Relaxed structures: amorphous Ta50Bi30Ti20 oxide

A learned potential made each cell by melting and quenching, and DFT then relaxed it at 0 K.

A cell of the glass, with its volume free (Bi10O67Ta16Ti6), relaxed in r2SCAN+rVV10:
99
Lattice="11.318 0 0 0 11.318 0 0 0 11.318" pbc="T T T"
O 11.068 10.566 0.326
O 11.222 5.446 0.351
O 5.47 6.917 0.445
O 9.411 2.087 0.521
O 8.341 10.443 0.52
Ta 5.994 3.062 0.634
O 4.651 10.315 0.631
O 10.055 8.034 1.001
Ti 7.966 0.83 1.279
O 4.846 1.605 1.254
O 5.534 4.488 1.721
Ta 9.802 9.793 1.676
Bi 11.138 1.744 1.786
O 2.55 0.087 1.93
O 7.215 2.455 2.162
Ta 5.654 6.412 2.164
Ta 4.759 11.175 2.298
O 9.518 0.374 2.42
O 6.659 11.27 2.531
O 7.535 6.344 2.676
O 5.457 8.245 2.878
O 8.718 8.947 2.995
O 0.048 9.73 2.987
O 3.999 6.258 3.163
O 2.021 8.346 3.275
O 10.641 6.821 3.401
Ta 1.835 10.456 3.423
O 10.527 2.725 3.568
O 3.793 10.071 3.638
O 4.64 1.25 3.731
Ti 3.848 7.978 3.755
O 1.017 0.802 3.95
Ta 8.741 7.089 3.912
Bi 6.579 1.918 4.19
Ti 0.339 7.995 4.249
O 5.274 3.581 4.699
Ta 10.994 1.768 5.147
Bi 3.178 2.591 5.095
O 8.855 5.598 5.061
O 7.54 8.028 5.097
Bi 8.382 10.138 5.081
O 10.07 8.524 5.187
O 1.623 9.839 5.396
O 9.973 0.353 5.597
O 1.786 4.588 5.602
O 3.841 8.012 5.577
O 1.067 7.322 5.847
O 5.733 6.208 5.942
O 6.318 10.907 5.993
O 7.436 3.668 6.174
O 3.922 1.013 6.29
O 1.243 1.858 6.294
O 10.128 3.045 6.348
Ta 5.724 4.463 6.379
Ta 9.116 4.586 6.697
Ta 2.437 8.703 6.689
O 4.005 3.675 6.948
Ti 1.32 5.486 6.931
O 10.741 5.58 6.934
Bi 6.448 7.959 7.033
O 8.459 9.441 7.258
Ta 5.091 11.277 7.312
Bi 10.113 7.841 7.425
O 3.692 9.903 7.423
O 8.214 6.464 7.556
O 2.634 6.805 7.761
O 5.671 1.613 8.238
Bi 0.898 1.881 8.39
O 1.326 4.124 8.412
O 5.913 4.483 8.355
O 1.298 8.863 8.372
O 8.604 4.214 8.567
Ti 4.605 2.971 8.657
O 8.692 1.496 8.84
O 6.012 10.254 8.758
O 10.634 10.958 8.751
O 3.023 1.997 8.866
Bi 8.463 10.645 9.149
O 6.335 7.077 9.152
Ti 7.371 5.62 9.309
O 0.284 6.347 9.312
Ta 2.255 7.32 9.631
O 10.033 8.617 9.632
O 10.599 3.391 9.949
Ta 0.417 9.977 9.927
O 1.761 11.249 9.85
O 3.759 8.317 9.962
Ta 8.757 2.832 10.083
Ta 0.911 4.497 10.344
O 8.745 6.306 10.384
O 4.668 3.153 10.534
O 2.512 5.646 10.468
O 7.297 4.084 10.736
Bi 5.691 8.854 10.655
Ta 10.423 7.003 10.804
O 1.014 8.235 10.855
Bi 3.097 1.314 11.038
O 7.199 1.587 11.054
O 1.606 2.961 11.238

A cell of the glass, with its volume free (Bi10O69Ta16Ti7), relaxed in r2SCAN+rVV10:
102
Lattice="11.3036 0 0 0 11.3036 0 0 0 11.3036" pbc="T T T"
O 7.806 0.877 0.107
O 6.119 3.69 0.234
O 9.418 6.784 0.23
O 1.478 6.625 0.373
O 7.836 9.159 0.535
Ti 3.913 10.405 0.6
Ti 9.57 8.532 0.752
Bi 3.459 5.606 0.908
Bi 7.209 5.806 0.911
O 5.633 11.193 1.047
O 2.928 0.563 1.072
O 1.31 2.836 1.327
Ta 7.579 10.855 1.404
Bi 5.094 2.174 1.521
O 9.631 10.528 1.561
O 3.91 9.492 2.117
O 5.331 5.386 2.173
Bi 0.341 10.744 2.205
O 8.501 4.914 2.418
O 7.276 7.357 2.39
O 10.182 8.083 2.444
O 2.946 6.891 2.517
O 3.416 3.792 2.674
O 7.788 0.578 3.05
O 6.523 9.733 3.089
Ta 1.854 2.729 3.267
O 0.528 1.246 3.369
O 5.6 2.919 3.67
Ti 4.629 9.929 3.729
O 4.917 0.389 3.882
Ta 4.971 4.714 3.95
O 4.924 7.972 4.146
Ta 6.914 7.984 4.054
Ta 2.876 7.483 4.243
O 11.062 9.994 4.203
O 1.135 4.016 4.285
Ta 8.51 5.038 4.289
O 0.915 7.505 4.297
Ta 10.459 8.226 4.327
O 6.545 5.695 4.395
O 2.999 1.849 4.491
O 2.934 9.496 4.545
O 7.942 3.306 4.635
O 8.722 7.039 4.604
O 8.416 9.322 4.559
Ti 7.436 10.969 4.586
O 3.594 5.77 4.846
O 10.314 5.068 4.89
Ta 4.808 1.843 5.272
O 5.967 9.939 5.536
O 6.648 1.226 5.644
O 10.197 2.558 5.631
O 8.935 0.335 5.676
Bi 11.18 0.665 5.77
O 4.712 3.674 5.818
Ti 8.338 2.129 5.923
Ta 0.182 4.098 6.134
O 6.749 7.588 6.139
O 10.339 7.969 6.307
O 2.696 7.636 6.357
O 1.098 2.415 6.538
O 8.199 5.371 6.457
Ta 8.633 7.311 6.843
Bi 2.186 9.601 6.77
O 4.22 1.105 6.986
O 1.836 4.849 7.071
Ta 6.208 9.139 7.29
Bi 3.757 5.975 7.379
O 8.241 2.732 7.618
O 10.407 4.4 7.614
O 4.117 9.875 7.639
O 8.056 8.978 7.674
Bi 2.556 2.939 8.047
O 11.204 0.36 8.062
O 6.465 10.864 8.249
Ta 8.528 4.605 8.33
O 5.457 7.848 8.491
O 8.737 6.546 8.559
Ta 4.574 0.216 8.729
O 1.048 9.263 8.757
O 6.674 4.456 8.916
O 3.971 4.489 9.137
O 2.91 7.209 9.144
Bi 8.021 0.806 9.284
O 5.626 1.745 9.361
O 2.951 0.771 9.516
O 0.118 6.483 9.454
Ta 11.207 10.632 9.589
O 9.377 10.472 9.747
O 1.244 3.054 9.791
Ti 5.405 3.562 9.846
Ti 4.329 8.203 9.98
O 9.157 4.22 10.071
Ta 1.288 7.744 10.194
O 4.854 10.119 10.16
O 0.574 0.473 10.967
Bi 10.811 5.179 11.04
O 2.814 9.026 10.97
O 11.176 8.962 11.016
Ta 1.98 1.934 11.118
O 3.72 2.776 11.124
O 4.875 7.093 11.236

A cell of the glass, with its volume free (Bi9O68Ta17Ti6), relaxed in r2SCAN+rVV10:
100
Lattice="11.2238 0 0 0 11.2238 0 0 0 11.2238" pbc="T T T"
O 4.168 2.935 0.044
O 4.276 9.48 0.08
O 2.05 8.561 0.234
O 2.616 4.933 0.251
Ti 1.926 6.636 0.499
O 2.505 0.847 0.57
O 9.954 0.202 0.814
O 9.152 6.709 0.752
O 10.818 4.093 0.934
Ta 7.279 6.066 1.145
O 5.791 4.832 1.241
O 6.763 10.436 1.537
O 3.595 7.191 1.618
Ti 4.749 3.429 1.72
Bi 9.792 2.393 1.795
Ta 3.37 9.212 1.763
O 0.951 6.595 2.08
O 5.864 2.068 2.212
Bi 8.879 10.003 2.316
O 4.211 10.977 2.293
O 1.777 10.042 2.37
Ta 2.109 0.792 2.454
O 0.459 1.596 2.462
O 8.106 4.802 2.558
O 6.966 7.363 2.56
O 3.15 2.431 2.691
Ti 5.957 0.334 2.768
O 3.992 4.733 3.029
O 8.011 0.484 3.332
Ti 4.025 6.608 3.37
O 4.039 8.643 3.522
O 1.334 4.331 3.732
O 10.055 5.616 3.91
Ta 0.583 6.073 3.859
O 9.341 2.711 3.974
O 10.235 10.787 4.089
Ti 2.971 3.634 4.181
O 8.587 8.734 4.216
Ta 8.506 4.425 4.347
O 2.446 0.342 4.392
O 2.511 6.663 4.437
O 5.414 6.568 4.487
Ta 7.041 7.567 4.538
O 0.113 7.948 4.574
O 5.812 11.091 4.642
O 6.726 3.988 4.697
O 4.304 2.353 4.966
Ta 8.922 0.982 5.108
Bi 2.393 8.984 5.126
O 8.02 6.247 5.388
Ta 10.235 9.306 5.367
O 1.965 2.762 5.687
O 3.768 4.73 5.72
O 6.249 8.703 5.873
Ta 3.093 1.12 5.986
O 7.475 1.749 5.975
O 10.423 1.518 6.135
O 0.76 5.598 6.059
O 9.516 4.179 6.208
O 8.81 10.611 6.202
Bi 5.78 3.131 6.347
O 0.56 9.944 6.402
O 3.633 10.3 6.368
Ta 5.577 10.474 6.386
Ta 2.558 5.846 6.593
O 3.082 7.608 6.791
Bi 0.183 3.135 6.937
O 9.49 8.409 6.878
O 4.795 1.055 7.016
O 1.737 0.907 7.312
Bi 9.454 6.065 7.343
O 6.809 10.607 7.801
O 7.527 5.418 8.048
Ti 8.485 9.709 8.011
O 2.52 5.025 8.29
Ta 1.026 10.61 8.265
O 10.33 10.368 8.562
O 7.737 8.261 8.741
O 1.548 8.83 8.714
Bi 5.994 6.887 8.804
O 4.825 8.982 8.838
O 3.045 2.644 9.119
O 9.826 4.728 9.218
Bi 7.771 3.646 9.347
O 2.865 10.823 9.317
O 5.28 4.66 9.441
O 0.584 0.655 9.709
Ta 3.171 8.689 9.754
O 8.351 10.709 9.779
Ta 3.511 4.411 9.879
O 3.418 6.828 9.95
O 9.378 2.159 10.04
Ta 9.956 0.435 10.174
O 5.309 0.7 10.24
Ta 3.523 1.172 10.238
Bi 6.296 9.995 10.436
O 0.451 6.398 10.594
O 6.522 7.011 10.898
Ta 10.145 5.393 11.041
O 8.148 4.601 11.151

A cell of the glass, with its volume free (Bi10O69Ta16Ti7), relaxed in r2SCAN+rVV10:
102
Lattice="11.1047 0 0 0 11.1047 0 0 0 11.1047" pbc="T T T"
O 2.813 2.741 0.225
Ta 0.518 8.618 0.23
Ta 9.763 2.951 0.26
O 9.589 7.789 0.3
O 6.573 1.241 0.37
O 5.341 3.876 0.447
Bi 6.69 5.557 0.425
Ta 4.853 2.144 0.592
Ta 3.543 6.842 0.665
O 4.878 8.522 0.731
O 8.023 10.077 0.701
O 1.598 10.336 0.784
O 9.144 1.323 0.894
O 2.504 5.368 0.928
O 8.424 4.076 1.019
O 11.062 4.055 1.186
O 3.669 0.881 1.645
O 10.589 9.726 1.596
O 0.859 1.46 1.674
O 0.694 7.429 1.712
Ti 7.634 0.392 1.807
O 5.04 6.132 1.914
O 7.445 7.507 1.938
Ta 8.898 8.713 2.02
Bi 1.826 3.809 2.25
O 5.837 10.891 2.381
O 3.18 7.512 2.54
O 5.461 2.4 2.637
Ta 0.823 10.847 2.636
Bi 5.691 8.729 2.677
Bi 9.689 5.158 2.868
O 8.053 10.023 3.131
O 8.123 1.667 3.269
Ti 1.44 7.491 3.429
Ta 4.366 0.678 3.49
O 10.4 0.255 3.622
O 1.021 5.515 3.564
O 9.678 7.935 3.604
O 1.359 9.312 3.642
Ti 4.319 6.189 3.684
O 2.101 0.721 3.838
O 10.368 3.344 3.786
O 7.676 4.353 3.814
Ti 6.62 2.631 4.023
O 3.71 4.591 3.98
O 4.079 10.053 4.151
Ta 9.778 1.776 4.555
O 5.856 6.437 4.621
O 5.98 1.001 4.749
O 3.808 2.076 4.751
O 2.9 7.013 4.807
O 9.329 5.735 5.009
O 1.849 3.609 5.318
O 0.553 7.218 5.279
O 5.879 3.788 5.375
Ta 7.406 5.5 5.407
Ti 1.745 5.475 5.454
Bi 7.647 10.543 5.549
Ta 2.021 1.608 5.625
Ta 9.79 7.693 5.622
O 0.13 1.557 5.849
O 8.443 1.571 5.843
Ti 4.033 3.731 5.898
O 9.74 9.53 5.892
O 7.89 7.363 6.038
Bi 3.452 9.074 6.08
O 5.669 9.366 6.318
O 3.508 5.35 6.544
O 2.317 10.983 6.51
O 7.844 4.547 6.985
O 3.061 2.364 7.08
O 0.879 5.435 7.083
O 4.906 3.737 7.741
O 5.626 6.886 7.66
O 10.212 7.359 7.701
O 1.596 8.572 7.73
O 7.611 10.279 7.706
Bi 5.017 1.529 7.935
Bi 0.547 10.46 8.025
Ta 6.212 8.883 8.105
Ta 1.156 6.828 8.312
Ta 4.669 5.554 8.47
O 4.296 8.976 8.509
O 6.981 2.133 8.655
Ti 7.766 3.89 8.666
O 2.824 6.144 8.821
O 7.66 8.042 9.161
O 1.988 0.094 9.44
O 6.38 4.819 9.364
O 8.82 5.565 9.534
Ta 9.349 7.286 9.483
O 9.132 3.027 9.592
O 6.065 10.278 9.56
Bi 7.885 0.335 9.735
O 10.735 9.361 9.746
O 4.42 1.405 9.948
O 0.28 6.848 9.982
O 0.23 2.018 10.313
O 4.741 6.304 10.335
Bi 3.996 9.969 10.423
O 2.399 8.15 10.816
Ta 1.697 1.237 11.032

A cell of the glass, with its volume free (Bi10O67Ta16Ti6), relaxed in r2SCAN+rVV10:
99
Lattice="11.0376 0 0 0 11.0376 0 0 0 11.0376" pbc="T T T"
O 3.583 4.844 0.383
O 6.554 2.489 0.651
Ta 10.208 4.248 0.68
O 10.491 6.215 0.775
O 9.935 2.367 1.137
Ti 5.122 3.856 1.054
O 9.546 8.76 1.139
O 6.81 8.851 1.067
O 0.59 10.904 1.109
O 1.888 2.693 1.428
O 8.447 4.411 1.448
Bi 1.739 6.038 1.471
O 8.215 0.24 1.646
Ta 8.118 2.064 1.661
Bi 7.593 6.385 1.995
O 5.758 5.073 2.317
O 1.347 8.087 2.332
O 5.611 0.135 2.397
O 4.275 3.002 2.393
O 0.151 4.548 2.425
Bi 3.396 0.41 2.525
Ta 6.934 9.964 2.583
Bi 10.85 9.594 2.681
O 3.364 6.251 3.15
O 3.509 9.377 3.214
O 9.408 6.738 3.259
O 7.867 2.426 3.429
Bi 0.585 2.586 3.434
O 6.218 8.554 3.755
O 1.47 0.426 3.884
O 8.341 10.27 3.941
Bi 4.345 4.48 4.007
Ta 2.583 7.955 3.964
O 4.155 1.171 4.37
Ta 10.404 5.742 4.452
O 1.101 6.355 4.472
O 9.931 3.865 4.624
O 2.105 3.513 4.666
O 7.367 5.085 4.836
O 1.3 8.899 4.918
Ta 7.891 3.286 5.246
O 3.948 7.885 5.475
O 6.257 10.589 5.583
O 6.246 2.464 5.707
Ta 5.933 8.59 5.668
Ti 8.315 10.909 5.687
Ti 4.921 1.049 5.886
O 8.894 1.616 5.892
Bi 1.431 10.775 5.928
O 9.604 6.346 6.049
O 7.675 8.052 6.049
O 10.045 10.217 5.969
O 3.343 5.007 6.344
O 5.759 6.552 6.3
Ti 7.807 6.135 6.433
O 3.664 10.676 6.523
O 0.768 2.03 6.6
O 3.612 2.247 6.717
Ta 2.188 3.349 6.669
O 8.462 4.022 6.907
Ta 3.984 6.592 7.13
O 0.239 4.355 7.389
O 8.103 10.477 7.527
O 0.382 8.631 7.552
O 5.549 9.045 7.604
Bi 9.952 2.591 7.784
O 3.223 8.294 7.919
Ta 9.834 9.699 7.86
O 2.06 6.301 8.039
O 7.534 6.06 8.255
O 5.107 0.785 8.387
Ta 4.105 10.082 8.362
O 2.341 3.691 8.708
O 10.588 0.051 8.829
O 4.719 6.171 8.775
Ti 0.954 5.097 8.852
O 7.034 3.164 9.017
Ta 1.559 8.065 8.976
O 2.176 10.086 9.009
O 9.045 8.475 9.1
O 0.07 6.704 9.401
Ta 5.993 1.846 9.737
Ti 7.642 5 9.665
O 9.423 4.281 9.904
Bi 6.88 9.366 9.931
O 0.669 1.945 9.971
O 4.729 9.603 10.101
O 7.134 0.426 10.193
Ta 0.983 0.053 10.331
O 0.366 9.032 10.301
O 4.386 2.653 10.495
O 2.496 7.322 10.572
O 2.71 0.838 10.675
Ta 2.346 2.796 10.676
O 0.952 4.407 10.698
Ta 9.88 7.671 10.708
O 6.188 5.026 10.77
Bi 4.596 6.713 10.782
O 8.179 6.678 10.783

A cell of the glass, with its volume free (Bi10O69Ta16Ti7), relaxed in r2SCAN+rVV10:
102
Lattice="11.2698 0 0 0 11.2698 0 0 0 11.2698" pbc="T T T"
Ta 6.428 0.449 0.087
O 2.094 10.47 0.194
Bi 2.315 3.055 0.574
O 9.466 7.946 0.639
Ti 7.598 7.148 0.709
O 4.633 4.148 0.778
Bi 10.701 5.97 0.767
Ta 3.95 6.237 0.761
O 10.447 10.543 0.784
O 7.501 10.498 0.968
O 9.867 3.909 1.231
O 2.283 5.17 1.161
O 5.912 6.295 1.325
O 5.788 1.442 1.515
O 7.435 3.861 1.573
O 4.399 8.15 1.598
Ta 3.191 9.664 1.566
O 0.838 2.391 1.92
O 9.123 6.042 2.386
Bi 9.122 10.905 2.385
O 7.336 7.89 2.516
O 1.814 9.016 2.563
Bi 5.631 3.187 2.704
O 0.367 6.434 2.695
O 3.787 6.169 2.841
O 3.792 10.951 2.765
Ta 8.889 4.068 3.046
Ta 5.653 7.135 3.208
O 9.592 8.976 3.336
Ta 1.966 5.948 3.498
O 0.007 0.237 3.563
Ti 0.585 1.982 3.594
O 7.647 2.651 3.695
O 10.322 3.145 3.71
O 5.973 5.459 3.91
Ta 8.841 7.298 3.92
O 2.542 1.876 4.023
O 5.452 1.31 4.227
O 1.733 4.253 4.251
O 4.793 8.299 4.436
Bi 0.492 9.548 4.421
O 7.296 10.666 4.488
Ta 3.773 0.425 4.581
O 8.475 5.251 4.558
O 2.028 7.131 4.883
O 7.224 7.666 4.907
Ta 7.296 1.211 5.067
O 2.381 10.405 5.053
O 9.175 1.336 5.423
O 10.067 7.32 5.383
O 0.643 2.207 5.671
Ti 2.372 3.127 5.695
Ti 6.474 9.305 5.722
O 4.813 10.497 5.754
O 6.456 2.88 6.054
Bi 6.689 5.071 6.111
Bi 3.419 8.631 6.137
O 3.561 1.688 6.234
O 3.616 4.517 6.16
O 11.196 10.72 6.456
Ta 10.609 1.137 6.676
O 6.907 0.525 6.848
O 7.906 9.395 6.918
O 5.503 8.43 7.019
Ti 10.665 6.802 7.079
O 11.039 5.085 7.28
O 8.356 4.561 7.383
O 1.863 3.612 7.526
Bi 5.31 1.862 7.57
O 0.863 7.764 7.556
O 9.203 0.836 8.028
Ta 3.282 4.848 8.044
O 3.506 6.769 8.045
O 5.166 4.159 8.174
O 0.021 2.097 8.253
Ta 8.092 10.665 8.301
O 6.754 6.433 8.412
O 9.549 6.949 8.523
Ta 0.213 3.859 8.805
O 2.908 9.21 8.829
Ta 8.319 5.548 8.955
O 1.577 5.617 9.129
Ta 1.845 7.573 9.239
Bi 5.374 7.846 9.19
O 6.631 11.03 9.415
O 9.223 9.743 9.482
O 9.722 4.123 9.617
O 3.346 3.687 9.672
Bi 3.208 11.069 9.835
O 7.125 4.043 9.938
O 5.317 1.958 10.238
Ta 5.238 3.838 10.227
O 4.808 5.878 10.281
O 0.433 8.232 10.286
O 0.773 3.506 10.548
O 6.992 8.098 10.703
O 2.897 7.433 10.948
Ti 10.23 9.217 10.903
O 8.469 5.75 11.021
O 8.003 1.76 11.153
O 4.717 10.565 11.243
Ti 8.476 3.484 11.264
